Relaxed structures: amorphous Ge31As15S54

A learned potential made each cell by melting and quenching, and DFT then relaxed it at 0 K.

A cell of the glass, with its volume free (As14Ge30S52), relaxed in r2SCAN+rVV10:
96
Lattice="13.5522 0 0 0 13.5522 0 0 0 13.5522" pbc="T T T"
S 9.978 7.35 0.115
Ge 13.004 12.981 0.104
As 5.961 9.817 0.207
S 3.317 6.358 0.251
S 1.464 9.306 0.881
S 11.031 13.188 1.048
Ge 12.093 7.396 1.213
Ge 4.622 2.716 1.294
Ge 2.636 13.042 1.413
As 6.565 7.835 1.52
S 9.327 10.562 1.715
Ge 8.935 8.365 1.754
S 11.914 5.1 1.915
S 6.202 1.323 1.977
S 0.56 12.391 1.958
As 2.452 1.923 2.051
S 4.926 4.766 2.175
S 8.435 4.77 2.19
S 4.066 11.998 2.781
Ge 10.271 5.391 3.344
S 3.645 8.354 3.267
S 1.316 5.879 3.377
Ge 6.709 4.898 3.547
Ge 4.969 0.331 3.593
S 10.087 7.692 3.698
As 5.799 8.74 3.682
S 3.233 1.641 4.139
S 9.845 1.892 4.085
S 11.113 11.84 4.11
As 13.309 2.825 4.28
Ge 3.492 6.21 4.286
S 0.244 9.399 4.353
S 6.555 6.828 4.789
S 6.714 3.218 4.995
Ge 11.046 3.608 4.968
Ge 10.985 0.286 5.111
S 6.361 13.312 5.202
S 8.063 10.168 5.417
S 13.075 0.904 5.489
Ge 0.817 5.896 5.526
Ge 2.303 9.425 5.608
Ge 9.951 11.197 5.879
S 1.945 12.232 5.937
Ge 8.953 8.083 6.022
As 1.13 3.595 6.15
S 12.359 6.643 6.198
Ge 12.901 8.814 6.234
As 5.26 4.15 6.498
S 2.505 6.994 6.452
S 9.934 13.141 6.97
S 10.895 9.514 7.07
Ge 5.324 0.118 7.2
S 10.825 3.644 7.224
S 4.682 10.125 7.316
As 7.449 4.869 7.491
Ge 3.495 12.069 7.489
S 0.804 9.384 7.799
Ge 0.427 11.832 7.77
Ge 12.983 3.531 7.878
As 5.21 2.348 8.209
As 7.671 2.463 8.258
S 6.939 12.841 8.53
S 7.851 9.21 8.698
Ge 6.222 10.744 8.806
As 0.026 1.416 8.979
S 13.437 5.307 9.193
S 2.243 12.165 9.303
S 6.754 5.814 9.403
S 1.884 2.287 9.878
S 3.223 5.483 10.381
S 7.844 2.489 10.502
Ge 1.259 4.306 10.657
As 8.25 8.521 10.818
Ge 7.846 4.67 10.95
S 10.036 5.3 10.921
S 5.468 10.862 10.881
S 10.666 0.006 10.964
Ge 12.208 1.602 10.991
S 2.243 9.081 11.179
S 9.211 10.437 11.5
As 5.825 8.748 11.566
Ge 11.232 3.66 11.936
S 13.148 11.4 12.071
Ge 4.379 5.068 12.261
S 13.27 6.727 12.536
S 4.243 2.865 12.62
S 0.128 1.367 12.749
S 6.591 5.533 12.665
Ge 1.623 10.667 12.657
As 0.01 4.452 12.89
Ge 1.797 7.719 12.893
S 3.051 12.403 12.855
Ge 9.813 0.528 12.965
S 7.794 13.185 13.196
S 9.77 2.745 13.406
Ge 8.15 10.946 13.393

A cell of the glass, with its volume free (As16Ge31S55), relaxed in r2SCAN+rVV10:
102
Lattice="13.7727 0 0 0 13.7727 0 0 0 13.7727" pbc="T T T"
S 1.262 3.026 0.015
Ge 6.724 11.74 0.057
S 10.443 6.488 0.193
Ge 1.764 5.108 0.288
As 4.48 10.68 0.366
S 13.669 6.225 0.87
S 6.381 4.745 1.548
S 9.696 10.125 1.613
As 11.473 12.851 1.676
S 12.876 0.894 1.814
S 2.79 5.314 2.29
Ge 7.764 11.193 2.251
S 2.496 0.748 2.403
Ge 4.569 3.52 2.439
S 5.874 13.759 2.544
As 4.908 8.017 2.765
S 12.7 11.432 2.938
As 9.189 1.219 3.099
Ge 6.119 5.942 3.363
Ge 10.995 10.021 3.443
As 0.559 0.498 3.53
S 11.787 7.959 3.693
Ge 0.952 5.328 3.757
S 1.44 8.837 3.766
As 6.716 9.433 3.769
Ge 4.05 13.699 3.832
As 7.654 13.116 3.861
S 11.026 4.414 4.045
S 7.756 2.588 4.336
S 0.453 2.743 4.256
S 8.198 6.345 4.412
S 3.358 11.703 4.458
S 4.927 4.548 4.588
As 11.017 0.493 4.71
Ge 3.265 7.824 4.71
Ge 12.11 2.691 5.03
Ge 9.045 4.309 5.027
Ge 13.522 8.313 5.136
S 9.7 10.724 5.116
Ge 5.181 10.591 5.267
S 4.402 1.445 5.442
As 2.381 5.776 5.785
Ge 7.784 7.92 6.442
S 4.111 9.009 6.416
S 12.909 10.046 6.432
S 9.803 0.474 6.579
S 0.405 6.726 6.553
Ge 6.497 2.779 6.757
S 6.246 11.843 6.783
S 1.359 0.115 6.885
Ge 10.73 9.655 6.854
S 10.065 7.564 7.125
S 12.374 3.019 7.215
Ge 3.5 0.486 7.276
S 8.922 4.079 7.282
S 6.417 6.15 7.271
Ge 10.331 2.316 7.75
S 7.076 0.911 7.929
As 4.27 12.004 7.885
S 12.561 12.981 8.332
S 9.89 10.897 8.526
S 3.711 2.184 8.694
Ge 0.704 0.288 9.117
Ge 5.536 6.806 9.187
S 3.377 7.391 9.39
S 6.87 8.578 9.616
Ge 11.714 11.501 9.685
As 7.1 2.083 9.879
S 13.227 9.901 9.957
As 10.655 1.632 10.078
S 2.397 12.017 10.16
S 1.614 4.33 10.327
As 4.66 12.465 10.292
Ge 4.85 1.224 10.415
As 8.655 0.268 10.475
S 5.443 5.043 10.549
S 9.3 5.388 10.554
Ge 3.275 5.639 10.82
S 12.979 6.652 11.12
S 10.027 8.74 11.068
Ge 10 3.521 11.533
Ge 1.831 2.33 11.597
Ge 12.212 8.699 11.556
S 10.766 12.109 11.651
Ge 6.576 9.039 11.764
S 7.782 10.867 12.084
S 4.104 2.281 12.204
Ge 9.272 6.968 12.155
S 4.438 9.409 12.265
Ge 1.799 11.817 12.352
S 0.158 13.264 12.548
S 12.018 3.518 12.561
As 8.798 0.663 12.941
S 3.195 6.355 12.943
S 8.373 2.891 12.959
Ge 12.294 5.674 13.002
S 7.251 7.342 13.044
S 1.364 9.741 13.103
S 6.605 0.15 13.235
Ge 12.309 11.904 13.26
S 3.572 12.636 13.414
As 12.987 9.571 13.753

A cell of the glass, with its volume free (As14Ge31S53), relaxed in r2SCAN+rVV10:
98
Lattice="13.5266 0 0 0 13.5266 0 0 0 13.5266" pbc="T T T"
S 7.355 10.344 0.005
S 10.906 9.305 0.105
S 8.921 2.531 0.673
S 1.71 5.672 0.898
S 11.887 4.793 0.998
Ge 5.367 10.06 0.969
S 2.446 13.35 1.093
Ge 11.063 2.744 1.204
S 5.09 7.861 1.336
Ge 8.789 0.385 1.478
S 13.103 11.392 1.506
Ge 6.255 0.039 1.601
S 8.872 6.486 1.712
Ge 0.269 4.44 2.098
Ge 11.392 10.044 2.121
S 1.483 2.595 2.187
S 5.606 2.066 2.271
Ge 6.907 7.292 2.568
As 2.934 11.958 2.831
As 5.429 11.604 2.906
S 12.214 8.311 3.238
S 9.74 11.047 3.233
Ge 10.604 0.201 3.296
S 5.957 5.389 3.322
Ge 12.869 12.734 3.251
S 11.289 2.404 3.38
Ge 0.994 1.067 3.768
Ge 2.436 6.506 3.865
As 6.955 2.023 4.073
S 0.001 5.543 4.104
As 7.32 9.075 4.232
As 7.742 4.412 4.331
S 2.945 0.117 4.351
S 2.182 8.828 4.489
Ge 0.059 9.23 4.758
S 13.13 11.455 5.15
S 8.908 7.842 5.227
S 5.58 8.425 5.507
S 10.054 13.429 5.478
S 0.444 2.031 5.729
Ge 10.425 10.933 5.651
Ge 0.848 4.243 5.82
S 2.856 5.073 5.775
As 5.258 2.244 5.863
Ge 6.712 12.48 5.86
S 9.958 3.322 6.288
As 6.217 4.639 6.334
S 12.83 8.111 6.539
Ge 7.179 7.281 6.763
S 4.589 11.991 6.786
As 7.117 1.179 7.049
Ge 11.204 1.436 7.075
S 8.195 11.032 7.129
S 12.97 4.602 7.595
As 3.596 7.907 8.068
S 1.536 10.716 8.094
Ge 9.409 4.246 8.204
S 7.15 4.049 8.337
S 9.93 6.423 8.34
As 5.347 10.619 8.328
Ge 13.453 9.201 8.406
S 11.361 10.064 8.594
S 9.497 0.346 8.713
S 4.237 1.829 9.025
S 2.626 4.614 9.053
S 5.503 7.425 9.2
Ge 8.61 11.789 9.247
Ge 6.196 0.752 9.276
Ge 0.607 3.843 9.354
As 3.195 9.925 9.467
S 0.729 1.639 9.563
Ge 2.224 6.77 9.678
S 10.523 3.44 9.97
Ge 5.563 5.208 10.043
S 0.156 7.642 9.986
As 6.291 12.022 10.196
Ge 9.074 6.759 10.382
S 8.271 8.865 10.388
Ge 2.71 1.552 10.634
Ge 9.418 1.587 10.598
As 10.644 10.84 10.607
S 12.073 12.62 10.801
S 7.27 1.926 10.971
S 2.607 12.874 11.066
S 13.417 4.632 11.343
S 7.516 5.505 11.322
S 3.131 6.574 11.736
S 10.642 6.581 11.938
Ge 10.873 0.362 12.198
Ge 1.884 4.787 12.354
As 7.21 8.376 12.374
S 3.023 2.832 12.471
Ge 3.643 12.487 12.984
S 5.62 13.5 12.977
S 3.641 10.266 13.07
Ge 9.354 7.681 13.433
S 9.541 12.547 13.361
S 12.374 1.405 13.482

A cell of the glass, with its volume free (As16Ge31S55), relaxed in r2SCAN+rVV10:
102
Lattice="13.8472 0 0 0 13.8472 0 0 0 13.8472" pbc="T T T"
Ge 0.086 3.297 0.15
S 0.169 5.528 0.11
As 11.695 8.163 0.37
S 8.853 3.909 0.687
S 11.909 2.647 0.822
Ge 10.95 4.666 0.83
Ge 7.953 5.933 0.803
S 5.522 2.196 0.965
S 5.713 5.898 0.988
S 6.515 9.429 1.031
As 0.162 8.466 1.129
As 4.952 11.069 1.14
As 1.916 11.852 1.235
S 1.462 2.322 1.618
S 11.151 13.109 1.73
As 13.728 10.722 2.098
Ge 10.919 6.751 2.241
S 8.693 7.019 2.6
S 3.582 9.688 2.799
Ge 7.503 10.17 2.876
S 7.495 12.446 2.962
Ge 5.329 3 3.064
S 9.742 9.961 3.134
Ge 9.703 12.213 3.186
As 0.502 3.265 3.445
As 0.379 7.504 3.428
S 3.787 4.579 3.45
S 7.077 4.127 3.847
As 13.049 1.235 4.038
S 5.115 0.999 4.114
As 8.506 2.419 4.147
S 0.789 13.479 4.096
S 11.989 7.424 4.185
As 0.726 9.824 4.274
Ge 12.057 9.927 4.366
S 10.304 3.699 4.556
S 6.728 9.138 4.704
Ge 4.572 9.679 4.737
Ge 2.524 3.344 4.836
S 10.69 13.184 4.998
S 3.807 7.829 5.786
S 4.421 11.662 5.823
Ge 4.222 1.904 5.96
S 12.995 1.455 6.284
Ge 0.285 13.243 6.362
Ge 7.769 2.039 6.514
S 1.957 4.59 6.641
Ge 10.166 4.502 6.658
S 0.425 7.596 6.7
Ge 11.219 9.843 6.753
S 9.321 6.544 6.905
Ge 9.593 12.854 6.945
S 12.425 4.546 6.984
S 7.528 13.724 6.979
S 5.794 2.96 7.147
S 9.178 10.722 7.289
As 2.478 0.812 7.378
Ge 2.417 8.261 7.459
Ge 4.239 10.972 7.934
S 9.17 3.034 7.986
Ge 10.829 7.811 8.032
Ge 12.898 6.511 8.098
As 1.542 2.996 8.159
S 2.123 10.348 8.151
S 12.759 10.578 8.21
S 5.87 9.536 8.468
S 10.956 13.752 8.483
Ge 12.904 3.484 9.236
S 3.043 7.052 9.204
S 6.873 6.492 9.342
S 4.744 12.597 9.357
S 3.082 3.763 9.583
Ge 5.078 7.821 9.647
Ge 2.933 13.836 9.693
S 13.746 5.554 9.898
S 0.845 13.015 9.871
Ge 11.586 10.421 10.115
S 10.378 8.47 10.151
Ge 10.338 12.575 10.339
As 7.939 12.585 10.353
S 3.677 0.928 11.607
Ge 2.581 2.862 11.565
Ge 6.756 6.284 11.553
S 13.218 10.046 11.663
S 2.921 10.765 11.725
Ge 0.895 11.704 11.721
S 6.488 4.048 11.775
S 0.383 2.483 11.889
S 5.05 7.701 11.892
As 7.568 10.796 12.003
S 11.491 13.634 11.966
Ge 7.008 0.431 12.107
S 8.521 7.005 12.747
S 5.955 12.14 12.826
As 12.047 6.047 12.912
S 3.147 4.426 13.045
S 9.443 10.898 13.34
S 0.788 13.021 13.503
Ge 5.278 4.064 13.626
Ge 10.057 13.013 13.604
S 8.518 0.682 13.828
As 2.998 9.971 13.821

A cell of the glass, with its volume free (As14Ge31S53), relaxed in r2SCAN+rVV10:
98
Lattice="13.6985 0 0 0 13.6985 0 0 0 13.6985" pbc="T T T"
S 13.634 2.296 0.125
Ge 1.31 4.021 0.182
S 2.712 8.231 0.155
S 10.446 5.692 0.352
S 2.8 13.639 0.359
S 7.947 0.432 0.528
Ge 4.075 1.745 0.808
Ge 8.299 6.017 0.977
S 0.642 11.316 1.041
S 0.198 5.725 1.137
S 5.587 8.737 1.27
S 3.025 3.594 1.544
As 7.524 9.784 1.523
As 6.791 4.118 1.593
Ge 12.614 9.902 1.602
Ge 6.174 12.823 1.759
As 11.165 3.067 2.015
As 8.839 7.951 2.405
S 10.936 0.861 2.57
S 5.162 1.127 2.63
S 10.985 11.033 2.619
Ge 8.7 0.821 2.665
S 13.618 8.444 2.989
Ge 4.5 9.067 3.204
Ge 1.4 11.542 3.404
S 7.905 12.607 3.384
S 1.609 0.102 3.521
As 7.685 2.895 3.546
S 3.06 7.302 3.489
S 3.606 11.16 3.498
As 9.669 4.285 3.655
Ge 12.4 2.915 4.129
S 0.011 4.824 4.335
S 6.278 5.689 4.433
Ge 7.459 7.612 4.371
Ge 11.339 9.983 4.603
As 10.846 7.527 4.83
As 0.136 9.784 4.81
Ge 0.034 0.976 4.864
S 6.009 9.259 4.876
Ge 4.257 6.315 5.043
S 3.467 4.121 5.346
S 9.63 1.291 5.751
As 10.597 3.354 5.807
S 12.594 13.027 5.818
Ge 1.205 4.214 6.061
S 8.93 7.468 6.063
S 6.675 13.33 6.183
S 10.204 10.889 6.339
S 0.695 2.17 6.69
S 12.195 7.755 6.655
S 6.851 3.354 6.886
S 4.125 7.464 6.906
S 3.612 1.242 6.982
Ge 7.826 1.288 7.094
Ge 4.683 3.158 7.179
Ge 11.376 9.597 7.734
S 1.019 5.613 7.783
Ge 5.126 13.475 7.77
Ge 13.098 12.757 8.053
S 4.321 11.435 8.167
S 13.361 10.512 8.261
Ge 3.131 6.114 8.362
S 1.245 13.529 8.879
S 4.303 4.342 9.047
S 6.541 7.941 8.965
S 11.218 13.248 9.146
Ge 1.257 2.232 9.325
S 7.898 11.253 9.347
As 8.194 0.741 9.481
S 10.384 8.713 9.541
S 8.299 2.955 9.886
S 2.899 7.665 9.95
Ge 8.201 9.145 9.928
Ge 5.754 11.628 9.932
As 5.785 0.41 10.021
S 12.796 2.683 10.168
Ge 5.025 8.095 10.651
Ge 12.057 0.759 10.847
S 8.817 5.967 10.885
S 2.529 1.892 11.284
S 2.757 11.001 11.438
Ge 9.245 2.834 11.921
As 10.553 4.952 11.933
As 4.919 10.297 11.885
S 1.832 5.115 11.989
As 13.394 8.679 11.967
S 13.433 13.077 12.017
S 5.412 6.414 12.074
S 7.938 9.128 12.181
S 10.352 0.913 12.289
Ge 7.553 6.9 12.495
Ge 1.259 0.856 12.706
S 5.318 2.232 12.665
Ge 1.586 9.927 12.999
Ge 1.027 6.884 13.115
S 11.741 9.111 13.423
Ge 7.361 2.521 13.539

A cell of the glass, with its volume free (As16Ge31S55), relaxed in r2SCAN+rVV10:
102
Lattice="13.9313 0 0 0 13.9313 0 0 0 13.9313" pbc="T T T"
S 9.051 2.681 0.086
Ge 4.87 5.57 0.226
S 0.33 13.549 0.48
Ge 2.53 13.588 0.826
Ge 7.001 2.999 0.895
S 3.62 11.627 0.859
S 10.798 11.365 1.153
S 10.502 6.784 1.435
As 6.754 6.531 1.534
As 10.112 1.392 1.588
Ge 8.143 13.843 1.57
S 4.467 8.701 1.675
S 6.292 1.134 1.894
As 3.145 5.5 2.031
S 7.147 4.528 2.514
S 3.847 3.448 2.645
Ge 12.32 6.183 2.649
Ge 3.224 10.302 2.642
S 0.169 2.936 2.813
S 1.126 9.569 2.837
S 2.785 0.19 3.031
Ge 9.551 11.019 2.99
As 4.882 7.019 3.135
S 8.56 9.051 3.141
S 7.786 12.357 3.185
Ge 2.164 2.295 3.547
As 9.407 2.49 3.726
As 12.697 12.265 3.933
S 11.028 4.104 3.995
S 11.874 7.507 4.451
Ge 12.933 3.145 4.714
Ge 9.747 7.999 4.736
Ge 0.52 10.68 4.68
S 4.017 10.887 4.663
S 10.933 11.118 4.745
S 10.135 0.623 4.815
S 8.412 6.238 5.052
As 2.334 12.165 5.57
Ge 12.009 1.185 5.848
S 2.256 2.171 5.793
S 5.753 4.701 5.792
S 2.729 6.073 5.789
S 13.267 13.276 5.878
S 13.582 4.727 6.161
S 13.914 9.138 6.205
As 5.598 8.305 6.299
Ge 1.786 4.213 6.642
S 9.414 8.951 6.74
Ge 7.816 7.371 6.912
S 5.912 1.619 6.958
S 9.066 3.603 7.033
As 4.573 6.12 7.116
Ge 6.841 3.56 7.366
S 5.778 12.388 7.466
S 2.134 11.475 7.797
S 11.963 1.735 8.001
Ge 0.307 10.157 8.148
S 4.729 9.104 8.231
S 9.01 13.916 8.242
Ge 6.798 0.197 8.421
Ge 9.819 2.055 8.509
S 12.337 11.287 8.679
S 2.458 4.199 8.764
Ge 0.956 13.626 8.912
S 3.23 0.628 9.077
Ge 7.89 6.161 9.119
Ge 5.706 10.911 9.113
S 6.407 4.447 9.353
Ge 1.575 2.265 9.727
S 7.856 10.934 9.713
As 12.081 5.951 9.782
As 0.608 8.269 9.75
S 13.101 3.955 10.115
S 10.285 8.521 10.078
Ge 9.786 5.251 10.395
S 2.698 8.444 10.5
S 6.378 0.57 10.568
S 6.828 7.512 10.606
Ge 11.65 10.252 10.56
As 9.452 2.872 10.79
S 4.334 11.404 10.814
Ge 8.296 9.123 10.927
Ge 4.279 13.661 10.889
S 1.035 12.653 11.05
S 10.572 11.939 11.547
Ge 11.775 2.946 11.611
S 12.217 0.787 11.753
As 13.517 9.3 11.773
Ge 12.735 6.973 11.978
S 4.149 6.425 12.219
Ge 0.426 0.457 12.324
As 1.936 2.387 12.283
S 0.81 5.991 12.416
S 9.127 5.895 12.456
As 2.325 7.685 12.646
As 3.816 1 13.023
S 5.705 3.718 13.18
S 8.383 9.355 13.151
Ge 9.374 11.337 13.343
Ge 11.107 5.895 13.446
S 7.872 12.97 13.444
S 12.113 3.865 13.639
